Relaxed point defects in Zr5Si3 (P63/mcm)

Each is one defect in a periodic cell, named by the atoms that it adds and removes. Nearby atoms may have rearranged, and its site needn't be the most stable one. Unless it was free, the lattice is the bulk crystal's, which may come from another functional.

One interstitial Si atom (Si25Zr40), relaxed in r2SCAN with the lattice free:
65
Lattice="-8.0248 0 5.5976 -16.0506 0 -0.0015 0 -13.8897 0" pbc="T T T"
Zr -8.024 -9.206 0.003
Zr -8.024 -4.604 0.003
Zr -13.942 -13.85 1.317
Zr -17.113 -12.015 1.316
Zr -17.113 -1.795 1.316
Si -11.125 -13.85 1.427
Zr -6.002 -13.85 1.406
Si -3.157 -13.85 1.383
Zr -9.044 -12.077 1.416
Si -14.479 -11.117 1.392
Si -6.468 -11.144 1.415
Si -10.477 -9.599 1.387
Si -2.468 -9.578 1.411
Zr -13.049 -8.654 1.386
Zr -5.031 -8.659 1.403
Zr -18.025 -6.905 1.391
Si -15.155 -6.905 1.4
Zr -9.985 -6.905 1.402
Si -7.124 -6.905 1.399
Zr -13.049 -5.155 1.386
Zr -5.031 -5.15 1.403
Si -10.477 -4.21 1.387
Si -2.468 -4.232 1.411
Si -14.479 -2.692 1.392
Si -6.468 -2.666 1.415
Zr -9.044 -1.732 1.416
Si -16.053 -13.85 2.796
Zr -12.042 -11.529 2.795
Zr -4.013 -11.529 2.798
Zr -16.053 -9.219 2.796
Zr -8.027 -9.21 2.796
Zr -16.053 -4.591 2.796
Zr -8.027 -4.6 2.797
Zr -12.042 -2.281 2.795
Zr -4.013 -2.281 2.798
Si -20.981 -13.85 4.164
Si -12.898 -13.85 4.21
Zr -10.053 -13.85 4.187
Zr -7.01 -12.077 4.177
Si -17.627 -11.117 4.2
Si -9.587 -11.144 4.178
Si -21.629 -9.599 4.205
Si -13.587 -9.578 4.182
Zr -19.056 -8.654 4.206
Zr -11.023 -8.659 4.19
Si -16.95 -6.905 4.191
Zr -14.081 -6.905 4.2
Si -8.931 -6.905 4.194
Zr -6.07 -6.905 4.191
Zr -19.056 -5.155 4.206
Zr -11.023 -5.15 4.19
Si -21.629 -4.21 4.205
Si -13.587 -4.232 4.182
Si -17.627 -2.692 4.2
Si -9.587 -2.666 4.178
Zr -7.01 -1.732 4.177
Zr -18.163 -13.85 4.275
Zr -14.992 -12.015 4.276
Zr -14.992 -1.795 4.276
Zr -20.065 -11.523 5.595
Zr -12.04 -11.519 5.595
Zr -8.031 -9.206 5.59
Zr -8.031 -4.604 5.59
Zr -20.065 -2.287 5.595
Zr -12.04 -2.291 5.595
